Relaxed structures from a DFT study of interstitial H in amorphous In-Zn oxide (In:Zn = 2:1)

They can include metastable forms and reference structures, such as a clean host or a free molecule. Learned potentials proposed many of the starting structures, and made any amorphous part.

A periodic cell (HIn48O96Zn24, charge +1), relaxed in r2SCAN:
169
Lattice="13.0018 0 0 0 13.0018 0 0 0 13.0018" pbc="T T T"
O 4.423 11.315 0.011
O 3.916 4.049 0.12
O 6.725 5.239 0.093
O 6.816 12.987 0.08
In 8.757 4.824 0.226
O 4.621 7.431 0.291
Zn 2.662 2.709 0.628
Zn 12.63 4.033 0.628
O 7.734 2.931 0.954
O 2.194 6.247 0.978
In 5.651 3.415 1.178
Zn 0.306 6.779 1.25
O 9.814 12.081 1.338
O 4.29 1.669 1.373
Zn 5.96 6.466 1.35
In 2.939 8.289 1.388
Zn 10 10.187 1.642
O 12.216 10.472 1.569
H 12.749 11.28 1.608
O 0.06 0.612 1.85
In 10.851 0.971 1.826
O 11.505 2.949 1.871
O 4.756 9.521 1.92
In 7.77 12.385 1.881
Zn 4.555 11.425 2.07
O 9.441 5.09 2.173
O 12.859 5.21 2.168
O 4.963 5.036 2.519
O 7.056 7.491 2.53
O 0.972 8.192 2.507
O 2.164 3.135 2.6
O 2.988 12.332 2.645
O 8.825 1.129 2.696
In 2.861 5.226 2.671
O 10.377 8.633 2.658
Zn 0.317 2.422 2.804
In 8.401 3.247 3.009
O 6.01 12.365 3.042
In 3.165 1.345 3.247
O 3.548 7.323 3.164
O 6.349 2.927 3.307
In 11.232 4.568 3.307
In 12.301 9.181 3.268
In 8.937 6.947 3.393
In 5.389 8.304 3.558
Zn 12.925 12.723 3.639
O 8.507 11.272 3.706
O 11.286 0.64 4.009
Zn 5.983 1.208 4.041
O 0.319 10.907 4.079
O 7.908 5.059 4.339
In 5.889 4.745 4.407
In 9.301 0.051 4.489
O 1.456 0.692 4.494
O 9.891 3.209 4.485
O 12.699 3.344 4.469
In 1.934 7.864 4.461
O 3.029 9.662 4.516
In 2.441 11.628 4.507
O 2.357 5.656 4.744
O 10.548 6.04 4.673
O 4.313 1.551 4.94
O 8.703 8.259 5.003
In 6.552 11.453 5.002
O 5.593 6.827 5.149
O 12.877 8.338 5.121
Zn 9.329 10.024 5.231
O 7.3 0.518 5.291
O 5.873 9.426 5.299
In 0.955 4.468 5.649
In 11.361 2.211 5.708
O 4.464 11.812 5.701
Zn 11.466 7.16 5.946
O 10.971 10.927 5.893
In 9.225 4.64 5.979
In 12.983 10.32 6.133
O 9.808 0.914 6.326
O 5.119 4.412 6.307
In 7.144 7.866 6.267
In 4.004 6.191 6.43
In 4.022 9.815 6.36
O 8.036 10.956 6.398
O 2.804 7.933 6.503
O 1.587 11.658 6.513
Zn 4.455 0.569 6.613
In 1.412 0.789 6.613
O 1.705 2.893 6.646
O 0.017 5.976 6.764
O 10.968 3.891 6.989
O 8.009 6.03 7.059
O 12.38 0.923 7.236
In 7.88 1.117 7.244
In 10.78 12.356 7.407
O 8.034 3.257 7.502
O 10.602 7.681 7.564
In 1.213 7.355 7.842
O 0.277 9.202 7.823
O 5.955 0.45 7.926
O 3.012 1.02 8.026
In 6.407 4.791 7.975
O 2.649 5.448 7.967
O 5.264 6.852 8.238
O 7.68 8.635 8.195
O 4.663 10.14 8.302
Zn 7.995 10.774 8.262
In 2.793 3.307 8.352
In 12.079 4.983 8.424
O 8.929 12.567 8.415
In 8.986 6.926 8.763
O 4.94 3.501 8.933
O 11.475 11.127 8.944
Zn 12.487 1.868 9.039
In 11.562 8.873 9.008
Zn 5.417 11.82 9.058
O 0.42 3.579 9.19
In 8.999 3.615 9.523
O 10.31 5.288 9.5
O 2.414 8.035 9.472
In 6.061 8.761 9.52
In 5.74 1.73 9.631
In 3.671 6.354 9.598
O 12.708 6.785 9.584
Zn 3.225 9.79 9.628
O 10.661 2.113 9.731
O 7.612 5.292 9.688
Zn 9.454 0.606 9.898
O 7.791 1.859 9.935
O 6.926 10.851 9.9
In 2.607 0.602 10.117
In 0.169 11.46 10.053
O 0.453 0.579 10.198
O 2.28 11.365 10.168
O 10.033 8.077 10.28
O 4.689 0.067 10.421
O 2.77 2.759 10.411
O 12.915 9.395 10.62
O 4.552 9.162 10.912
Zn 1.086 3.959 11.04
O 4.829 5.519 11.004
O 2.091 5.737 11.104
In 1.105 7.601 11.103
Zn 4.362 3.634 11.211
O 7.035 7.903 11.219
Zn 6.669 5.99 11.276
In 11.158 6.302 11.254
O 8.905 12.881 11.549
Zn 11.046 2.681 11.629
O 9.202 3.388 11.746
Zn 7.449 11.566 11.661
O 5.7 2.238 11.821
O 12.024 4.415 11.823
In 8.862 8.591 12.008
In 7.817 1.744 12.181
O 2.544 0.334 12.322
In 2.454 11.148 12.32
O 0.263 11.609 12.262
O 9.536 6.635 12.544
Zn 10.38 12.081 12.454
O 11.286 0.953 12.622
Zn 3.535 5.895 12.561
O 12.539 7.437 12.587
O 10.376 10.041 12.57
In 4.745 0.421 12.669
In 0.412 0.72 12.681
In 12.465 9.601 12.661
O 0.953 2.793 12.764
O 1.835 9.174 12.765
In 5.547 9.276 12.764
O 7.514 10.064 12.94

A periodic cell (HIn48O96Zn24, charge +1), relaxed in HSE06:
169
Lattice="13.0018 0 0 0 13.0018 0 0 0 13.0018" pbc="T T T"
O 4.361 11.329 0.027
O 3.932 4.038 0.129
O 6.758 5.291 0.058
O 6.797 12.943 0.082
In 8.758 4.818 0.219
O 4.618 7.461 0.31
Zn 2.649 2.729 0.648
Zn 12.62 4.02 0.643
O 7.668 2.928 0.954
O 2.213 6.234 1.03
In 5.627 3.412 1.212
Zn 5.982 6.484 1.327
Zn 0.319 6.788 1.263
O 4.28 1.657 1.382
In 2.921 8.277 1.428
O 9.797 12.108 1.355
O 12.229 10.434 1.541
H 12.748 11.246 1.569
Zn 10.011 10.209 1.665
In 10.866 0.981 1.84
O 0.059 0.611 1.852
O 11.519 2.944 1.909
In 7.766 12.493 1.907
O 4.727 9.551 1.954
Zn 4.533 11.461 2.112
O 9.416 5.068 2.173
O 12.802 5.232 2.153
O 4.965 5.052 2.525
O 7.06 7.487 2.545
O 0.99 8.184 2.535
O 2.166 3.142 2.617
O 8.84 1.177 2.7
In 2.875 5.233 2.715
O 10.392 8.652 2.679
O 2.962 12.337 2.701
Zn 0.312 2.422 2.859
In 8.398 3.275 3.016
O 6.003 12.404 3.042
O 3.563 7.349 3.203
In 3.141 1.346 3.26
O 6.359 2.972 3.329
In 11.222 4.578 3.318
In 12.319 9.174 3.265
In 8.954 6.961 3.393
In 5.409 8.307 3.556
Zn 12.912 12.72 3.643
O 8.5 11.313 3.66
O 11.273 0.645 4.003
Zn 5.966 1.264 4.077
O 0.298 10.903 4.077
In 5.909 4.799 4.401
O 7.918 5.107 4.368
In 9.296 0.059 4.485
O 1.426 0.724 4.499
O 9.875 3.245 4.497
O 12.681 3.371 4.51
In 1.934 7.855 4.497
O 2.964 9.677 4.592
In 2.409 11.637 4.551
O 2.328 5.657 4.74
O 10.548 6.054 4.673
O 4.283 1.545 4.942
O 8.714 8.28 4.98
In 6.535 11.484 4.975
O 12.872 8.334 5.116
O 5.603 6.851 5.167
Zn 9.31 10.058 5.212
O 7.301 0.548 5.267
O 5.888 9.447 5.265
In 11.323 2.243 5.722
In 0.951 4.48 5.677
O 4.455 11.805 5.708
O 10.978 10.918 5.905
In 9.224 4.677 6.001
Zn 11.459 7.168 5.976
In 12.975 10.304 6.131
In 7.188 7.83 6.236
O 9.815 0.901 6.308
O 5.139 4.436 6.285
O 8.053 11.076 6.331
In 4.06 9.798 6.352
In 4.05 6.207 6.486
O 2.828 7.906 6.519
O 1.509 11.708 6.507
Zn 4.434 0.563 6.623
In 1.379 0.826 6.613
O 1.717 2.916 6.665
O 0.028 5.972 6.793
O 10.937 3.915 7.011
O 8.017 6.033 7.13
O 12.361 0.967 7.231
In 7.889 1.084 7.218
In 10.812 12.364 7.39
O 8.04 3.201 7.473
O 10.587 7.626 7.619
O 0.296 9.158 7.792
O 5.962 0.448 7.916
In 6.425 4.708 7.948
In 1.247 7.33 7.868
O 2.981 1.01 8.022
O 2.685 5.451 8.002
O 7.707 8.72 8.062
Zn 8.023 10.786 8.191
O 5.274 6.851 8.255
O 4.655 10.13 8.295
In 2.805 3.309 8.358
In 12.029 5.025 8.438
O 8.972 12.568 8.397
O 4.925 3.448 8.899
In 8.909 6.973 8.889
O 11.541 11.118 8.894
Zn 12.481 1.884 9.05
In 11.605 8.849 8.984
Zn 5.42 11.819 9.039
O 0.364 3.612 9.2
In 6.128 8.765 9.438
In 9.018 3.566 9.508
O 10.268 5.302 9.543
O 2.431 8.034 9.5
In 5.748 1.713 9.622
In 3.696 6.376 9.623
O 12.745 6.776 9.594
O 10.648 2.093 9.748
O 7.55 5.045 9.67
Zn 3.287 9.77 9.684
O 6.939 10.857 9.834
Zn 9.428 0.585 9.912
O 7.783 1.826 9.956
In 0.194 11.457 10.038
In 2.603 0.601 10.115
O 0.466 0.564 10.173
O 2.298 11.338 10.206
O 10.178 8.085 10.323
O 4.674 0.066 10.409
O 2.752 2.76 10.4
O 7.456 7.623 10.628
O 12.942 9.405 10.62
O 4.682 9.067 10.886
Zn 1.069 3.985 11.032
O 4.821 5.508 11.018
O 2.1 5.76 11.139
In 1.115 7.614 11.115
Zn 4.348 3.623 11.212
Zn 6.688 5.906 11.195
In 11.181 6.299 11.267
Zn 11.031 2.686 11.637
Zn 7.458 11.518 11.623
O 8.882 12.863 11.565
O 5.678 2.204 11.802
O 9.187 3.353 11.782
O 12.018 4.418 11.841
In 8.874 8.525 11.939
In 7.784 1.739 12.18
O 2.523 0.331 12.323
O 0.223 11.615 12.256
In 2.382 11.167 12.351
Zn 10.365 12.103 12.481
O 11.29 0.961 12.641
Zn 3.542 5.893 12.587
O 9.562 6.622 12.56
O 12.559 7.459 12.593
In 12.383 9.597 12.614
O 10.312 10.043 12.594
In 4.728 0.424 12.661
In 0.401 0.729 12.696
O 7.41 9.866 12.708
O 0.948 2.789 12.768
O 1.893 9.173 12.777
In 5.391 9.373 12.825

A periodic cell (HIn48O96Zn24, charge +1), relaxed in r2SCAN:
169
Lattice="13.0018 0 0 0 13.0018 0 0 0 13.0018" pbc="T T T"
O 3.938 4.029 0.087
O 6.758 5.243 0.111
O 6.865 12.99 0.074
In 8.811 4.803 0.255
O 4.625 7.419 0.297
Zn 2.65 2.779 0.704
Zn 12.601 3.883 0.677
H 2.588 0.022 0.874
O 7.769 2.927 0.937
O 2.216 6.201 1.009
In 5.693 3.457 1.16
Zn 0.308 6.681 1.236
O 4.389 1.697 1.35
O 9.784 12.13 1.337
Zn 5.98 6.471 1.364
In 2.942 8.248 1.408
O 11.023 3.11 1.596
Zn 10.06 10.21 1.659
O 12.108 10.543 1.69
O 0.031 0.738 1.804
In 10.766 1.088 1.796
O 4.738 9.52 1.906
In 7.767 12.372 1.897
Zn 4.584 11.414 2.066
O 12.883 5.107 2.167
O 9.38 5.19 2.215
O 4.964 5.051 2.53
O 7.037 7.517 2.547
O 0.96 8.121 2.494
O 3.003 12.425 2.491
O 2.262 3.104 2.662
In 2.865 5.217 2.729
O 10.301 8.584 2.666
O 8.747 1.131 2.755
Zn 12.546 12.165 2.882
In 8.428 3.275 2.998
O 6.004 12.384 3.045
Zn 0.576 2.018 3.193
O 3.547 7.336 3.206
In 12.264 9.094 3.209
In 3.424 1.387 3.275
O 6.372 2.965 3.278
In 11.216 4.53 3.255
In 8.933 6.975 3.402
In 5.386 8.319 3.57
O 8.494 11.242 3.719
O 11.325 0.475 3.845
Zn 6.16 1.248 4.058
O 0.29 10.865 4.055
In 2.262 11.687 4.325
O 1.621 0.789 4.428
O 12.7 3.265 4.432
In 5.888 4.744 4.43
O 7.909 5.032 4.382
In 9.365 0.003 4.468
O 9.926 3.192 4.476
In 1.915 7.907 4.46
O 2.965 9.751 4.457
O 10.581 6.007 4.68
O 2.321 5.681 4.767
O 4.502 1.676 4.976
O 8.7 8.237 5.049
In 6.557 11.45 5.007
O 12.851 8.342 5.112
O 5.598 6.836 5.162
O 7.366 0.478 5.329
O 5.816 9.444 5.311
Zn 9.323 10.005 5.252
In 0.895 4.489 5.621
O 4.481 11.889 5.629
In 11.371 2.21 5.728
O 10.956 10.922 5.914
In 9.25 4.655 5.979
Zn 11.446 7.167 5.952
In 12.972 10.327 6.103
O 9.864 0.891 6.303
O 5.097 4.458 6.335
In 7.117 7.898 6.294
In 3.938 9.955 6.306
In 3.997 6.252 6.44
O 8.007 10.897 6.415
O 1.595 11.681 6.424
In 1.427 0.812 6.526
O 2.788 8 6.487
Zn 4.513 0.598 6.578
O 1.667 2.932 6.641
O 0.015 5.995 6.782
O 11.005 3.896 6.989
O 8.014 6.044 7.072
O 12.424 0.929 7.255
In 7.921 1.123 7.257
In 10.82 12.354 7.419
O 8.055 3.264 7.491
O 10.619 7.714 7.58
In 1.206 7.397 7.838
O 0.276 9.255 7.838
O 3.028 1.047 7.931
O 5.967 0.458 7.952
In 6.408 4.818 7.979
O 2.651 5.499 7.984
O 7.673 8.643 8.226
In 2.772 3.36 8.341
O 5.252 6.905 8.261
O 4.621 10.2 8.269
Zn 7.994 10.78 8.277
In 12.1 4.996 8.44
O 8.952 12.567 8.399
In 8.999 6.943 8.761
O 4.93 3.516 8.939
In 11.573 8.892 9.049
O 11.482 11.163 8.997
Zn 12.524 1.883 9.051
Zn 5.411 11.841 9.058
O 0.461 3.594 9.2
In 9.009 3.632 9.511
O 10.325 5.298 9.5
O 2.385 8.064 9.489
In 6.041 8.771 9.524
In 5.759 1.753 9.627
In 3.662 6.394 9.625
O 12.707 6.81 9.6
Zn 3.215 9.803 9.578
O 10.699 2.118 9.724
O 7.611 5.302 9.691
In 2.615 0.599 9.941
Zn 9.497 0.611 9.883
O 7.82 1.859 9.897
O 6.9 10.871 9.901
In 0.164 11.452 10.119
O 2.301 11.411 10.185
O 0.516 0.596 10.268
O 10.027 8.085 10.289
O 4.617 0.105 10.45
O 2.783 2.695 10.4
O 12.891 9.414 10.707
O 4.521 9.196 10.91
O 4.836 5.526 11.002
Zn 1.062 3.991 11.076
O 2.089 5.756 11.122
In 1.082 7.625 11.137
Zn 4.362 3.632 11.185
Zn 6.683 5.992 11.293
In 11.172 6.309 11.276
O 7.007 7.926 11.252
O 8.903 12.878 11.509
Zn 11.042 2.713 11.636
O 9.202 3.411 11.711
Zn 7.466 11.555 11.662
O 5.745 2.239 11.784
O 12.067 4.421 11.825
In 8.873 8.594 12.027
In 7.864 1.748 12.164
In 2.522 11.045 12.293
O 0.353 11.613 12.278
O 9.527 6.623 12.527
Zn 10.344 12.07 12.464
O 11.248 0.942 12.579
Zn 3.544 5.881 12.574
O 12.535 7.456 12.633
O 10.38 10.058 12.564
In 4.843 0.437 12.669
In 0.345 0.724 12.666
O 0.974 2.768 12.757
O 1.847 9.138 12.792
In 5.57 9.246 12.753
In 12.488 9.666 12.815
O 2.526 0.225 12.894
O 7.517 10.068 12.943
O 4.477 11.325 12.973

A periodic cell (HIn48O96Zn24, charge +1), relaxed in HSE06:
169
Lattice="13.0018 0 0 0 13.0018 0 0 0 13.0018" pbc="T T T"
O 3.942 4.016 0.107
O 6.754 5.245 0.098
O 6.854 12.988 0.082
In 8.791 4.818 0.25
O 4.628 7.43 0.291
Zn 2.635 2.783 0.722
Zn 12.589 3.88 0.68
H 2.579 0.015 0.894
O 7.733 2.933 0.938
O 2.238 6.196 1.041
In 5.679 3.452 1.192
Zn 0.329 6.688 1.242
O 9.763 12.12 1.342
O 4.39 1.685 1.365
Zn 5.986 6.473 1.35
In 2.952 8.242 1.412
O 11.037 3.092 1.628
Zn 10.069 10.193 1.64
O 12.114 10.513 1.665
O 0.04 0.734 1.8
In 10.772 1.081 1.789
O 4.736 9.518 1.907
In 7.767 12.415 1.91
Zn 4.577 11.413 2.086
O 12.848 5.12 2.155
O 9.375 5.178 2.204
O 4.969 5.054 2.545
O 0.984 8.124 2.503
O 2.998 12.417 2.536
O 7.048 7.5 2.552
O 8.754 1.155 2.741
O 2.26 3.106 2.675
In 2.882 5.218 2.747
O 10.323 8.58 2.674
Zn 12.53 12.142 2.851
In 8.435 3.288 2.991
O 6.015 12.386 3.044
Zn 0.553 2.01 3.218
O 3.565 7.357 3.217
In 12.284 9.083 3.195
In 3.402 1.381 3.281
O 6.392 2.989 3.299
In 11.214 4.527 3.257
In 8.952 6.98 3.395
In 5.41 8.313 3.557
O 8.496 11.278 3.729
O 11.31 0.44 3.793
O 0.27 10.853 4.044
Zn 6.156 1.267 4.07
In 2.217 11.691 4.343
In 9.37 0.035 4.45
O 1.613 0.8 4.443
In 5.914 4.778 4.428
O 7.923 5.057 4.377
O 9.919 3.206 4.484
O 12.691 3.272 4.472
In 1.933 7.906 4.466
O 2.926 9.77 4.512
O 2.308 5.683 4.747
O 10.587 6.005 4.67
O 4.489 1.654 4.964
O 8.718 8.245 5.034
In 6.571 11.465 5.002
O 12.866 8.335 5.096
O 5.616 6.855 5.176
Zn 9.318 10.03 5.243
O 7.38 0.494 5.323
O 5.839 9.448 5.272
In 0.92 4.489 5.63
O 4.521 11.874 5.657
In 11.346 2.268 5.78
Zn 11.472 7.156 5.948
O 10.966 10.914 5.941
In 9.249 4.685 5.968
In 12.965 10.311 6.095
O 9.881 0.892 6.281
O 5.126 4.482 6.321
In 7.15 7.9 6.273
In 3.989 9.94 6.289
O 7.995 10.899 6.411
O 1.524 11.717 6.413
In 1.402 0.833 6.53
In 4.041 6.268 6.476
O 2.811 7.977 6.485
Zn 4.516 0.59 6.581
O 1.679 2.943 6.661
O 0.041 5.98 6.798
O 10.972 3.943 7.005
O 8.018 6.04 7.074
In 7.93 1.123 7.238
O 12.41 0.971 7.26
In 10.84 12.367 7.409
O 8.061 3.244 7.504
O 10.637 7.675 7.591
In 1.232 7.388 7.829
O 0.272 9.215 7.809
O 3.012 1.031 7.918
O 5.986 0.461 7.956
In 6.425 4.79 7.973
O 2.679 5.489 7.991
O 7.673 8.626 8.201
In 2.807 3.356 8.333
O 5.245 6.893 8.288
O 4.614 10.187 8.258
Zn 8.006 10.794 8.267
O 8.978 12.592 8.38
In 12.086 5.021 8.451
In 9.002 6.938 8.76
O 4.946 3.484 8.906
In 11.589 8.874 9.038
O 11.522 11.162 8.965
Zn 12.516 1.895 9.075
Zn 5.407 11.835 9.05
O 0.425 3.616 9.209
In 9.007 3.632 9.524
O 10.317 5.3 9.519
O 2.383 8.05 9.492
In 6.057 8.767 9.508
In 5.761 1.74 9.626
In 3.656 6.388 9.636
O 12.702 6.811 9.616
Zn 3.224 9.794 9.582
O 10.681 2.125 9.738
O 7.61 5.277 9.672
In 2.614 0.595 9.922
Zn 9.463 0.625 9.89
O 7.806 1.876 9.932
O 6.907 10.873 9.878
In 0.168 11.456 10.119
O 2.297 11.402 10.198
O 0.529 0.589 10.264
O 10.033 8.087 10.272
O 4.603 0.104 10.441
O 2.784 2.69 10.368
O 12.893 9.418 10.697
O 4.552 9.194 10.892
O 4.815 5.494 10.996
Zn 1.039 4.008 11.071
O 2.084 5.774 11.14
In 1.076 7.63 11.132
Zn 4.345 3.608 11.203
O 7.035 7.889 11.181
Zn 6.663 5.975 11.267
In 11.173 6.31 11.282
O 8.887 12.888 11.52
Zn 11.02 2.718 11.646
O 9.182 3.412 11.734
Zn 7.463 11.55 11.657
O 5.719 2.209 11.776
O 12.05 4.427 11.838
In 8.862 8.576 11.992
In 7.835 1.758 12.172
In 2.498 11.053 12.301
O 0.339 11.615 12.268
O 9.532 6.625 12.521
Zn 10.322 12.072 12.474
O 11.253 0.94 12.591
Zn 3.545 5.869 12.583
O 12.545 7.465 12.629
O 10.362 10.046 12.554
In 4.834 0.43 12.677
In 0.343 0.724 12.675
O 0.968 2.763 12.749
In 5.54 9.261 12.745
O 1.865 9.14 12.795
In 12.469 9.661 12.788
O 2.511 0.217 12.922
O 7.49 10.022 12.883
O 4.449 11.329 12.978

A periodic cell (HIn48O96Zn24, charge +1), relaxed in r2SCAN:
169
Lattice="13.0018 0 0 0 13.0018 0 0 0 13.0018" pbc="T T T"
O 6.811 12.985 0.036
O 6.744 5.261 0.12
O 4.387 11.336 0.058
O 3.908 3.967 0.171
In 8.8 4.812 0.256
O 4.604 7.443 0.298
Zn 12.595 3.906 0.677
Zn 2.588 2.707 0.766
O 7.73 2.932 0.936
O 2.205 6.212 1.006
In 5.694 3.506 1.151
Zn 0.292 6.688 1.235
O 4.224 1.532 1.272
O 9.776 12.117 1.291
Zn 5.974 6.514 1.353
In 2.918 8.277 1.396
O 11.059 3.089 1.617
Zn 10.044 10.201 1.64
In 10.761 1.066 1.72
O 12.093 10.524 1.682
O 0.083 0.694 1.766
H 3.897 0.734 1.772
In 7.756 12.342 1.84
O 4.71 9.548 1.938
Zn 4.53 11.438 2.133
O 12.853 5.128 2.178
O 9.35 5.164 2.222
O 4.956 5.085 2.532
O 0.956 8.128 2.491
O 7.034 7.533 2.551
O 10.293 8.573 2.65
O 8.742 1.124 2.686
O 2.227 3.141 2.73
In 2.854 5.257 2.731
Zn 12.55 12.126 2.833
O 3.188 12.678 2.786
In 8.374 3.236 3.009
O 6.033 12.366 3.034
Zn 0.36 1.923 3.231
O 6.27 2.917 3.223
O 3.53 7.359 3.199
In 12.253 9.087 3.202
In 11.187 4.516 3.257
In 8.933 6.978 3.379
In 5.374 8.325 3.573
O 8.52 11.23 3.684
O 11.344 0.475 3.754
In 3.191 1.634 3.766
Zn 6.079 1.184 4.003
O 0.318 10.863 4.045
In 9.379 0.012 4.395
In 5.845 4.731 4.428
O 7.861 4.96 4.369
In 2.261 11.719 4.402
O 9.893 3.169 4.478
O 12.663 3.273 4.459
In 1.908 7.925 4.462
O 2.965 9.774 4.467
O 1.436 0.795 4.57
O 10.54 5.994 4.675
O 2.316 5.689 4.771
O 8.703 8.229 5.035
In 6.57 11.459 5.007
O 12.832 8.33 5.097
O 4.597 1.736 5.168
O 5.59 6.846 5.164
Zn 9.323 10.005 5.204
O 7.374 0.488 5.257
O 5.826 9.458 5.303
In 0.904 4.478 5.63
O 4.483 11.898 5.679
In 11.337 2.241 5.774
Zn 11.434 7.145 5.941
O 10.958 10.916 5.87
In 9.21 4.648 5.971
In 12.959 10.306 6.095
O 9.859 0.861 6.245
O 5.064 4.467 6.328
In 7.121 7.9 6.281
In 3.953 9.943 6.315
O 8.031 10.903 6.401
In 3.991 6.268 6.455
O 2.781 8.007 6.485
O 1.572 11.659 6.475
O 1.746 2.902 6.58
Zn 4.484 0.557 6.7
In 1.362 0.771 6.686
O 0.007 5.982 6.77
O 10.95 3.916 7.008
O 7.988 6.035 7.062
In 7.917 1.12 7.186
O 12.353 0.945 7.272
In 10.784 12.328 7.393
O 8.035 3.248 7.492
O 10.61 7.663 7.58
In 1.208 7.376 7.848
O 0.256 9.217 7.818
O 6.019 0.445 7.938
O 2.995 1.03 8.024
In 6.39 4.809 7.97
O 2.632 5.496 7.982
O 7.664 8.629 8.212
In 2.773 3.346 8.329
O 5.236 6.874 8.289
O 4.65 10.161 8.268
Zn 8.003 10.775 8.26
In 12.066 5.019 8.44
O 8.937 12.592 8.38
In 8.977 6.929 8.764
O 4.922 3.512 8.915
In 11.558 8.867 9.037
O 11.452 11.121 8.953
Zn 5.443 11.811 9.027
Zn 12.471 1.9 9.077
O 0.426 3.603 9.162
In 8.992 3.633 9.525
O 10.302 5.303 9.521
O 2.402 8.048 9.492
In 6.043 8.763 9.531
In 5.764 1.761 9.593
In 3.647 6.352 9.645
O 12.705 6.808 9.599
Zn 3.217 9.8 9.582
O 10.649 2.141 9.728
O 7.589 5.293 9.688
Zn 9.458 0.623 9.875
O 7.8 1.877 9.943
O 6.939 10.849 9.89
In 2.584 0.613 10.092
In 0.141 11.444 10.072
O 2.258 11.366 10.127
O 0.435 0.578 10.184
O 4.685 0.079 10.343
O 10.01 8.075 10.285
O 2.737 2.776 10.386
O 12.868 9.407 10.69
O 4.543 9.242 10.916
O 4.809 5.485 11.049
Zn 1.053 3.995 11.052
O 2.077 5.766 11.141
In 1.084 7.644 11.133
Zn 4.313 3.6 11.225
O 7.006 7.907 11.245
Zn 6.659 5.984 11.287
In 11.164 6.314 11.283
O 8.912 12.884 11.518
Zn 11.034 2.712 11.641
Zn 7.482 11.556 11.642
O 9.192 3.409 11.739
O 5.694 2.239 11.79
O 12.059 4.424 11.819
In 8.854 8.593 12.021
In 7.825 1.747 12.167
O 2.556 0.32 12.262
In 2.453 11.136 12.272
O 0.282 11.62 12.259
Zn 10.383 12.067 12.425
In 4.777 0.373 12.503
O 9.527 6.633 12.548
In 0.418 0.729 12.629
O 11.291 0.943 12.558
Zn 3.531 5.852 12.601
O 12.534 7.458 12.628
O 10.364 10.047 12.55
O 0.96 2.796 12.775
O 1.833 9.183 12.784
In 5.526 9.298 12.777
In 12.476 9.663 12.796
O 7.49 10.081 12.948
